Relaxed surfaces of NiIr2 (Immm)

Miller indices refer to the conventional cell with roughly a = 2.7 Å, b = 3.7 Å, c = 7.9 Å. A slab's termination, or an adsorbate's site, needn't be the most stable one. Unless it was free, the lattice is the bulk crystal's, which may come from another functional.

A (110) slab (8 Ir and 4 Ni atoms), relaxed in r2SCAN:
12
Lattice="4.5415 0 0 -2.2405 3.9504 0 0 0 20.8597" pbc="T T F"
Ni 0.005 0.008 7.178
Ir 2.273 1.334 7.218
Ir 0.039 2.636 7.218
Ir 3.084 0.058 9.348
Ir -1.471 2.711 9.348
Ni 0.799 1.372 9.376
Ir 1.57 0.134 11.511
Ir -0.657 1.432 11.511
Ni 1.614 2.771 11.484
Ir 2.374 1.507 13.641
Ir 0.14 2.808 13.641
Ni 0.107 0.184 13.682

A (110) slab with O added as an adsorbate (24 Ir, 12 Ni and 1 O atoms), relaxed in r2SCAN with the first 18 atoms held:
37
Lattice="-6.7821 3.9504 0 -0.0605 -7.9008 0 0 0 20.8597" pbc="T T F"
Ni -6.838 -3.942 5.928
Ni -2.296 -3.942 5.928
Ni -4.537 0.008 5.928
Ir -2.329 -6.567 5.968
Ir -4.563 -5.265 5.968
Ir -4.569 -2.616 5.968
Ir -0.028 -2.616 5.968
Ir -6.804 -1.315 5.968
Ir -2.262 -1.315 5.968
Ir -1.532 -5.19 8.098
Ir -3.759 -3.893 8.098
Ni -6.044 -2.579 8.126
Ni -1.502 -2.579 8.126
Ir -3.772 -1.239 8.098
Ir -5.999 0.058 8.098
Ir -1.458 0.058 8.098
Ni -3.743 1.372 8.126
Ir -6.013 2.711 8.098
Ni -2.997 -5.144 10.23
Ni -5.24 -1.198 10.246
Ir -0.719 -6.476 10.267
Ir -5.279 -3.82 10.267
Ir -0.737 -3.843 10.261
Ir -2.98 -2.537 10.261
Ni -0.691 -1.186 10.254
Ir -2.973 0.115 10.258
Ir -5.216 1.421 10.258
Ir -2.285 -6.441 12.385
Ir -4.476 -5.164 12.386
Ni -2.218 -3.807 12.4
Ir -2.184 -1.178 12.392
Ni -4.443 0.17 12.417
Ir -6.73 1.47 12.391
Ni -6.766 -3.819 12.543
Ir -4.43 -2.477 12.464
Ir -6.752 -1.124 12.465
O -6.007 -2.515 13.687

A (110) slab with O added as an adsorbate (24 Ir, 12 Ni and 1 O atoms), relaxed in r2SCAN with the first 18 atoms held:
37
Lattice="-6.7821 3.9504 0 -0.0605 -7.9008 0 0 0 20.8597" pbc="T T F"
Ni -6.838 -3.942 5.928
Ni -2.296 -3.942 5.928
Ni -4.537 0.008 5.928
Ir -2.329 -6.567 5.968
Ir -4.563 -5.265 5.968
Ir -4.569 -2.616 5.968
Ir -0.028 -2.616 5.968
Ir -6.804 -1.315 5.968
Ir -2.262 -1.315 5.968
Ir -1.532 -5.19 8.098
Ir -3.759 -3.893 8.098
Ni -6.044 -2.579 8.126
Ni -1.502 -2.579 8.126
Ir -3.772 -1.239 8.098
Ir -5.999 0.058 8.098
Ir -1.458 0.058 8.098
Ni -3.743 1.372 8.126
Ir -6.013 2.711 8.098
Ni -2.987 -5.128 10.224
Ni -5.234 -1.188 10.238
Ni -0.693 -1.189 10.208
Ir -0.714 -6.471 10.258
Ir -5.277 -3.813 10.258
Ir -0.722 -3.832 10.273
Ir -2.978 -2.518 10.273
Ir -2.978 0.138 10.27
Ir -5.193 1.428 10.27
Ir -2.227 -6.379 12.388
Ir -4.451 -5.083 12.388
Ni -6.745 -3.782 12.405
Ni -2.186 -3.752 12.429
Ir -2.122 -1.119 12.375
Ir -6.709 1.553 12.375
Ir -4.434 -2.493 12.466
Ir -6.765 -1.135 12.466
Ni -4.429 0.195 12.545
O -5.193 -1.117 13.677

A (110) slab with O added as an adsorbate (24 Ir, 12 Ni and 1 O atoms), relaxed in r2SCAN with the first 18 atoms held:
37
Lattice="-6.7821 3.9504 0 -0.0605 -7.9008 0 0 0 20.8597" pbc="T T F"
Ni -6.838 -3.942 5.928
Ni -2.296 -3.942 5.928
Ni -4.537 0.008 5.928
Ir -2.329 -6.567 5.968
Ir -4.563 -5.265 5.968
Ir -4.569 -2.616 5.968
Ir -0.028 -2.616 5.968
Ir -6.804 -1.315 5.968
Ir -2.262 -1.315 5.968
Ir -1.532 -5.19 8.098
Ir -3.759 -3.893 8.098
Ni -6.044 -2.579 8.126
Ni -1.502 -2.579 8.126
Ir -3.772 -1.239 8.098
Ir -5.999 0.058 8.098
Ir -1.458 0.058 8.098
Ni -3.743 1.372 8.126
Ir -6.013 2.711 8.098
Ni -2.992 -5.131 10.242
Ir -5.285 -3.821 10.246
Ir -0.735 -3.811 10.235
Ni -5.254 -1.191 10.247
Ir -2.978 0.128 10.241
Ir -0.725 -6.456 10.275
Ir -2.966 -2.539 10.28
Ni -0.683 -1.191 10.266
Ir -5.223 1.431 10.259
Ir -2.278 -6.422 12.387
Ir -4.475 -5.078 12.39
Ni -6.764 -3.782 12.42
Ir -4.489 -2.452 12.389
Ir -2.204 -1.1 12.385
Ni -4.417 0.184 12.402
Ir -6.691 -1.178 12.461
Ir -6.699 1.531 12.464
Ni -2.212 -3.739 12.551
O -0.703 -3.786 13.696

A (110) slab with O2H added as an adsorbate (1 H, 24 Ir, 12 Ni and 2 O atoms), relaxed in r2SCAN with the first 18 atoms held:
39
Lattice="-6.7821 3.9504 0 -0.0605 -7.9008 0 0 0 20.8597" pbc="T T F"
Ni -6.838 -3.942 5.928
Ni -2.296 -3.942 5.928
Ni -4.537 0.008 5.928
Ir -2.329 -6.567 5.968
Ir -4.563 -5.265 5.968
Ir -4.569 -2.616 5.968
Ir -0.028 -2.616 5.968
Ir -6.804 -1.315 5.968
Ir -2.262 -1.315 5.968
Ir -1.532 -5.19 8.098
Ir -3.759 -3.893 8.098
Ni -6.044 -2.579 8.126
Ni -1.502 -2.579 8.126
Ir -3.772 -1.239 8.098
Ir -5.999 0.058 8.098
Ir -1.458 0.058 8.098
Ni -3.743 1.372 8.126
Ir -6.013 2.711 8.098
Ni -2.992 -5.137 10.224
Ni -5.235 -1.19 10.239
Ni -0.701 -1.202 10.227
Ir -0.72 -6.485 10.267
Ir -0.728 -3.855 10.285
Ir -5.286 -3.825 10.267
Ir -2.994 -2.535 10.283
Ir -2.974 0.128 10.255
Ir -5.206 1.427 10.254
Ir -2.254 -6.406 12.382
Ir -4.463 -5.12 12.385
Ni -2.204 -3.777 12.42
Ir -4.447 -2.429 12.439
Ir -6.709 -1.112 12.439
Ir -2.16 -1.139 12.385
Ni -4.425 0.204 12.407
Ir -6.71 1.514 12.387
Ni -6.755 -3.791 12.469
O -5.675 -1.95 14.087
O -6.453 -3.195 14.527
H -5.722 -3.718 14.902

A (110) slab with O2H added as an adsorbate (1 H, 24 Ir, 12 Ni and 2 O atoms), relaxed in r2SCAN with the first 18 atoms held:
39
Lattice="-6.7821 3.9504 0 -0.0605 -7.9008 0 0 0 20.8597" pbc="T T F"
Ni -6.838 -3.942 5.928
Ni -2.296 -3.942 5.928
Ni -4.537 0.008 5.928
Ir -2.329 -6.567 5.968
Ir -4.563 -5.265 5.968
Ir -4.569 -2.616 5.968
Ir -0.028 -2.616 5.968
Ir -6.804 -1.315 5.968
Ir -2.262 -1.315 5.968
Ir -1.532 -5.19 8.098
Ir -3.759 -3.893 8.098
Ni -6.044 -2.579 8.126
Ni -1.502 -2.579 8.126
Ir -3.772 -1.239 8.098
Ir -5.999 0.058 8.098
Ir -1.458 0.058 8.098
Ni -3.743 1.372 8.126
Ir -6.013 2.711 8.098
Ir -0.709 -6.483 10.237
Ir -0.73 -3.81 10.236
Ni -5.221 -1.209 10.247
Ni -0.69 -1.188 10.22
Ir -2.975 0.12 10.249
Ni -3.007 -5.137 10.27
Ir -5.242 -3.832 10.311
Ir -3.014 -2.521 10.305
Ir -5.196 1.439 10.254
Ir -2.192 -6.415 12.377
Ni -6.753 -3.777 12.395
Ni -2.141 -3.808 12.396
Ir -6.697 -1.153 12.369
Ir -2.082 -1.11 12.375
Ni -4.42 0.165 12.371
Ir -6.727 1.447 12.374
Ir -4.427 -5.158 12.467
Ir -4.465 -2.418 12.55
O -4.009 -2.519 14.263
O -4.719 -5.162 14.383
H -4.49 -4.269 14.712

A (110) slab (8 Ir and 4 Ni atoms), relaxed in RPBE:
12
Lattice="4.6013 0 0 -2.2648 4.0053 0 0 0 20.9439" pbc="T T F"
Ni 0.002 0.003 7.163
Ir 2.305 1.35 7.218
Ir 0.04 2.671 7.218
Ir 3.117 0.052 9.377
Ni 0.807 1.383 9.404
Ir -1.489 2.738 9.377
Ni 1.629 2.792 11.54
Ir 1.584 0.118 11.567
Ir -0.677 1.436 11.567
Ir 2.395 1.504 13.725
Ir 0.131 2.825 13.725
Ni 0.097 0.167 13.781

A (110) slab with N added as an adsorbate (24 Ir, 1 N and 12 Ni atoms), relaxed in RPBE with the first 18 atoms held:
37
Lattice="-6.8661 4.0053 0 -0.0717 -8.0107 0 0 0 20.9439" pbc="T T F"
Ni -6.936 -4.002 5.913
Ni -2.335 -4.002 5.913
Ni -4.6 0.003 5.913
Ir -2.368 -6.661 5.968
Ir -4.633 -5.34 5.968
Ir -4.633 -2.656 5.968
Ir -0.032 -2.656 5.968
Ir -6.897 -1.335 5.968
Ir -2.296 -1.335 5.968
Ir -1.561 -5.272 8.127
Ir -3.821 -3.953 8.127
Ir -3.825 -1.267 8.127
Ir -6.086 0.052 8.127
Ir -1.485 0.052 8.127
Ir -6.09 2.738 8.127
Ni -6.131 -2.622 8.154
Ni -1.53 -2.622 8.154
Ni -3.794 1.383 8.154
Ir -0.748 -6.577 10.326
Ni -3.044 -5.217 10.29
Ir -5.357 -3.888 10.326
Ir -0.74 -3.897 10.323
Ir -3.028 -2.562 10.323
Ni -5.32 -1.232 10.28
Ni -0.714 -1.223 10.267
Ir -3.029 0.114 10.323
Ir -5.276 1.424 10.323
Ir -2.304 -6.519 12.49
Ir -4.541 -5.214 12.49
Ni -6.862 -3.876 12.501
Ni -2.238 -3.837 12.529
Ir -2.161 -1.161 12.459
Ir -6.813 1.553 12.459
Ir -4.5 -2.581 12.559
Ir -6.897 -1.183 12.559
Ni -4.523 0.134 12.65
N -5.322 -1.235 13.647

A (110) slab with N added as an adsorbate (24 Ir, 1 N and 12 Ni atoms), relaxed in RPBE with the first 18 atoms held:
37
Lattice="-6.8661 4.0053 0 -0.0717 -8.0107 0 0 0 20.9439" pbc="T T F"
Ni -6.936 -4.002 5.913
Ni -2.335 -4.002 5.913
Ni -4.6 0.003 5.913
Ir -2.368 -6.661 5.968
Ir -4.633 -5.34 5.968
Ir -4.633 -2.656 5.968
Ir -0.032 -2.656 5.968
Ir -6.897 -1.335 5.968
Ir -2.296 -1.335 5.968
Ir -1.561 -5.272 8.127
Ir -3.821 -3.953 8.127
Ir -3.825 -1.267 8.127
Ir -6.086 0.052 8.127
Ir -1.485 0.052 8.127
Ir -6.09 2.738 8.127
Ni -6.131 -2.622 8.154
Ni -1.53 -2.622 8.154
Ni -3.794 1.383 8.154
Ir -0.744 -6.593 10.329
Ni -3.064 -5.231 10.309
Ir -5.36 -3.887 10.281
Ir -0.755 -3.894 10.295
Ir -3.04 -2.577 10.324
Ni -5.308 -1.226 10.307
Ni -0.707 -1.214 10.302
Ir -3.024 0.109 10.317
Ir -5.286 1.444 10.32
Ir -2.252 -6.532 12.489
Ni -2.204 -3.852 12.493
Ir -2.183 -1.162 12.49
Ir -6.839 -1.14 12.466
Ni -4.513 0.164 12.533
Ir -6.855 1.461 12.469
Ir -4.508 -5.239 12.551
Ir -4.515 -2.45 12.563
Ni -6.803 -3.837 12.669
N -5.205 -3.855 13.685

A (110) slab with N added as an adsorbate (24 Ir, 1 N and 12 Ni atoms), relaxed in RPBE with the first 18 atoms held:
37
Lattice="-6.8661 4.0053 0 -0.0717 -8.0107 0 0 0 20.9439" pbc="T T F"
Ni -6.936 -4.002 5.913
Ni -2.335 -4.002 5.913
Ni -4.6 0.003 5.913
Ir -2.368 -6.661 5.968
Ir -4.633 -5.34 5.968
Ir -4.633 -2.656 5.968
Ir -0.032 -2.656 5.968
Ir -6.897 -1.335 5.968
Ir -2.296 -1.335 5.968
Ir -1.561 -5.272 8.127
Ir -3.821 -3.953 8.127
Ir -3.825 -1.267 8.127
Ir -6.086 0.052 8.127
Ir -1.485 0.052 8.127
Ir -6.09 2.738 8.127
Ni -6.131 -2.622 8.154
Ni -1.53 -2.622 8.154
Ni -3.794 1.383 8.154
Ir -0.748 -6.579 10.324
Ni -3.05 -5.228 10.284
Ir -5.358 -3.889 10.324
Ir -0.758 -3.898 10.308
Ir -3.02 -2.578 10.308
Ni -5.324 -1.24 10.305
Ni -0.708 -1.213 10.308
Ir -3.019 0.093 10.31
Ir -5.299 1.423 10.31
Ir -2.346 -6.558 12.463
Ir -4.554 -5.27 12.463
Ni -2.253 -3.862 12.504
Ir -2.218 -1.199 12.477
Ni -4.512 0.153 12.497
Ir -6.819 1.484 12.477
Ir -4.478 -2.579 12.601
Ir -6.907 -1.162 12.601
Ni -6.84 -3.837 12.691
N -6.022 -2.436 13.71
